Relaxed structures from a DFT study of CH2C(C)CH2 adsorbed on Mo(111)

They can include metastable forms and reference structures, such as a clean host or a free molecule. Learned potentials proposed many of the starting structures, and made any amorphous part.

A slab (C4H4Mo84), relaxed in rev-vdW-DF2 with the first 42 atoms held:
92
Lattice="11.7814 0 0 -5.8907 10.203 0 0 0 25" pbc="T T F"
Mo 9.257 0.486 6
Mo 1.683 1.943 6
Mo 5.891 3.401 6
Mo -1.683 4.859 6
Mo 2.525 6.316 6
Mo 6.732 7.774 6
Mo -0.841 9.231 6
Mo 6.732 0.972 6.909
Mo -0.841 2.429 6.909
Mo 3.366 3.887 6.909
Mo 7.574 5.344 6.909
Mo 0 6.802 6.909
Mo 4.208 8.26 6.909
Mo -3.366 9.717 6.909
Mo 0 0 7.818
Mo 4.208 1.458 7.818
Mo 8.415 2.915 7.818
Mo 0.842 4.373 7.818
Mo 5.049 5.83 7.818
Mo -2.525 7.288 7.818
Mo 1.683 8.745 7.818
Mo 9.257 0.486 8.727
Mo 1.683 1.943 8.727
Mo 5.891 3.401 8.727
Mo -1.683 4.859 8.727
Mo 2.525 6.316 8.727
Mo 6.732 7.774 8.727
Mo -0.841 9.231 8.727
Mo 6.732 0.972 9.636
Mo -0.841 2.429 9.636
Mo 3.366 3.887 9.636
Mo 7.574 5.344 9.636
Mo 0 6.802 9.636
Mo 4.208 8.26 9.636
Mo -3.366 9.717 9.636
Mo 0 0 10.545
Mo 4.208 1.458 10.545
Mo 8.415 2.915 10.545
Mo 0.842 4.373 10.545
Mo 5.049 5.83 10.545
Mo -2.525 7.288 10.545
Mo 1.683 8.745 10.545
Mo -1.687 4.861 11.449
Mo 9.251 0.491 11.472
Mo 1.685 1.945 11.462
Mo 5.899 3.402 11.471
Mo 2.52 6.318 11.466
Mo 6.732 7.773 11.453
Mo -0.833 9.229 11.468
Mo 6.732 0.972 12.408
Mo -0.832 2.433 12.387
Mo 3.371 3.885 12.388
Mo 7.576 5.344 12.387
Mo 0.005 6.798 12.386
Mo 4.192 8.254 12.389
Mo -3.365 9.717 12.386
Mo 4.216 1.461 13.294
Mo 8.44 2.925 13.322
Mo 0.829 4.38 13.262
Mo 5.039 5.831 13.285
Mo -2.514 7.302 13.288
Mo 1.656 8.721 13.314
Mo 5.883 10.193 13.276
Mo -1.651 4.891 14.245
Mo 6.708 7.783 14.236
Mo 9.214 0.477 14.277
Mo 1.695 1.972 14.265
Mo 5.897 3.404 14.288
Mo 2.479 6.276 14.302
Mo -0.845 9.219 14.28
Mo 6.717 0.982 15.047
Mo 3.396 3.883 15.028
Mo 7.535 5.39 15.012
Mo 4.176 8.254 15.004
Mo -3.388 9.723 15
Mo -0.792 2.312 15.055
Mo -0.048 6.842 15.169
Mo 4.209 1.453 15.745
Mo 5.034 5.849 15.748
Mo 8.487 3.001 15.769
Mo 0.907 4.3 15.85
Mo -2.62 7.322 15.762
Mo 1.708 8.768 15.773
Mo 5.889 10.141 15.751
C -1.339 4.029 16.234
C -0.788 4.885 17.281
C -1.081 6.346 17.267
H -2.171 6.459 17.579
H -0.524 6.889 18.047
C 0.282 4.374 18.05
H 0.345 3.292 18.218
H 0.819 5.013 18.754

A slab (C4H4Mo84), relaxed in rev-vdW-DF2 with the first 42 atoms held:
92
Lattice="11.7814 0 0 -5.8907 10.203 0 0 0 25" pbc="T T F"
Mo 9.257 0.486 6
Mo 1.683 1.943 6
Mo 5.891 3.401 6
Mo -1.683 4.859 6
Mo 2.525 6.316 6
Mo 6.732 7.774 6
Mo -0.841 9.231 6
Mo 6.732 0.972 6.909
Mo -0.841 2.429 6.909
Mo 3.366 3.887 6.909
Mo 7.574 5.344 6.909
Mo 0 6.802 6.909
Mo 4.208 8.26 6.909
Mo -3.366 9.717 6.909
Mo 0 0 7.818
Mo 4.208 1.458 7.818
Mo 8.415 2.915 7.818
Mo 0.842 4.373 7.818
Mo 5.049 5.83 7.818
Mo -2.525 7.288 7.818
Mo 1.683 8.745 7.818
Mo 9.257 0.486 8.727
Mo 1.683 1.943 8.727
Mo 5.891 3.401 8.727
Mo -1.683 4.859 8.727
Mo 2.525 6.316 8.727
Mo 6.732 7.774 8.727
Mo -0.841 9.231 8.727
Mo 6.732 0.972 9.636
Mo -0.841 2.429 9.636
Mo 3.366 3.887 9.636
Mo 7.574 5.344 9.636
Mo 0 6.802 9.636
Mo 4.208 8.26 9.636
Mo -3.366 9.717 9.636
Mo 0 0 10.545
Mo 4.208 1.458 10.545
Mo 8.415 2.915 10.545
Mo 0.842 4.373 10.545
Mo 5.049 5.83 10.545
Mo -2.525 7.288 10.545
Mo 1.683 8.745 10.545
Mo 9.258 0.494 11.466
Mo 1.68 1.946 11.466
Mo 5.89 3.403 11.466
Mo -1.679 4.856 11.464
Mo 2.519 6.313 11.46
Mo 6.737 7.77 11.463
Mo -0.844 9.225 11.469
Mo 6.727 0.967 12.395
Mo -0.839 2.418 12.379
Mo 3.36 3.883 12.404
Mo 7.572 5.338 12.399
Mo 0.002 6.809 12.378
Mo 4.207 8.259 12.382
Mo -3.365 9.714 12.393
Mo 4.202 1.461 13.297
Mo 8.417 2.925 13.307
Mo 0.831 4.37 13.313
Mo 5.037 5.825 13.292
Mo -2.52 7.271 13.307
Mo 1.68 8.746 13.293
Mo 5.886 10.197 13.29
Mo -1.651 4.845 14.238
Mo 9.248 0.496 14.27
Mo 1.689 1.925 14.265
Mo 5.886 3.379 14.273
Mo 2.523 6.322 14.253
Mo 6.747 7.784 14.265
Mo -0.843 9.235 14.286
Mo 6.721 0.953 15.03
Mo 3.342 3.885 15.032
Mo 4.21 8.256 15.002
Mo -3.358 9.733 15.03
Mo -0.786 2.343 15.07
Mo 7.469 5.357 15.077
Mo 0.08 6.851 15.068
Mo 4.193 1.464 15.752
Mo 8.387 2.954 15.757
Mo 0.728 4.394 15.815
Mo 4.985 5.845 15.762
Mo -2.57 7.246 15.753
Mo 1.737 8.802 15.768
Mo 5.899 10.119 15.764
C -2.516 5.012 16.245
C -1.31 4.78 17.024
H 10.236 2.599 17.324
C -0.806 3.437 17.301
C -0.346 5.844 17.301
H -0.724 6.896 17.319
H -0.119 3.316 18.151
H 0.332 5.705 18.155

A slab (C4H4Mo84), relaxed in rev-vdW-DF2 with the first 42 atoms held:
92
Lattice="11.7814 0 0 -5.8907 10.203 0 0 0 25" pbc="T T F"
Mo 9.257 0.486 6
Mo 1.683 1.943 6
Mo 5.891 3.401 6
Mo -1.683 4.859 6
Mo 2.525 6.316 6
Mo 6.732 7.774 6
Mo -0.841 9.231 6
Mo 6.732 0.972 6.909
Mo -0.841 2.429 6.909
Mo 3.366 3.887 6.909
Mo 7.574 5.344 6.909
Mo 0 6.802 6.909
Mo 4.208 8.26 6.909
Mo -3.366 9.717 6.909
Mo 0 0 7.818
Mo 4.208 1.458 7.818
Mo 8.415 2.915 7.818
Mo 0.842 4.373 7.818
Mo 5.049 5.83 7.818
Mo -2.525 7.288 7.818
Mo 1.683 8.745 7.818
Mo 9.257 0.486 8.727
Mo 1.683 1.943 8.727
Mo 5.891 3.401 8.727
Mo -1.683 4.859 8.727
Mo 2.525 6.316 8.727
Mo 6.732 7.774 8.727
Mo -0.841 9.231 8.727
Mo 6.732 0.972 9.636
Mo -0.841 2.429 9.636
Mo 3.366 3.887 9.636
Mo 7.574 5.344 9.636
Mo 0 6.802 9.636
Mo 4.208 8.26 9.636
Mo -3.366 9.717 9.636
Mo 0 0 10.545
Mo 4.208 1.458 10.545
Mo 8.415 2.915 10.545
Mo 0.842 4.373 10.545
Mo 5.049 5.83 10.545
Mo -2.525 7.288 10.545
Mo 1.683 8.745 10.545
Mo 9.26 0.485 11.465
Mo 1.683 1.95 11.462
Mo 5.888 3.407 11.471
Mo -1.682 4.858 11.466
Mo 2.518 6.313 11.463
Mo 6.725 7.771 11.462
Mo -0.832 9.227 11.465
Mo 6.731 0.972 12.392
Mo -0.838 2.433 12.404
Mo 3.375 3.876 12.379
Mo 7.571 5.338 12.393
Mo -0.011 6.798 12.376
Mo 4.203 8.255 12.4
Mo -3.365 9.712 12.384
Mo -0.005 0.008 13.29
Mo 4.206 1.453 13.293
Mo 8.419 2.91 13.299
Mo 0.842 4.376 13.314
Mo 5.027 5.829 13.308
Mo -2.534 7.288 13.288
Mo 1.688 8.731 13.305
Mo 2.495 6.286 14.24
Mo 9.229 0.491 14.269
Mo 1.68 1.937 14.259
Mo 5.899 3.395 14.295
Mo -1.71 4.859 14.264
Mo 6.728 7.753 14.261
Mo -0.84 9.226 14.267
Mo 6.715 0.978 15.028
Mo -0.834 2.445 15.033
Mo 7.573 5.321 15.031
Mo -3.375 9.708 15.005
Mo 3.368 3.78 15.064
Mo -0.11 6.788 15.062
Mo 4.267 8.333 15.077
Mo 0.031 0.038 15.759
Mo 4.227 1.375 15.768
Mo 8.428 2.91 15.753
Mo 0.91 4.455 15.816
Mo 5.024 5.878 15.758
Mo -2.612 7.311 15.764
Mo 1.717 8.733 15.754
C 3.066 6.956 16.245
C 2.264 6.025 17.024
H 3.807 4.463 17.326
C 2.707 4.659 17.296
C 0.848 6.263 17.3
H 0.495 7.323 17.333
H 2.244 4.135 18.145
H 0.399 5.727 18.149
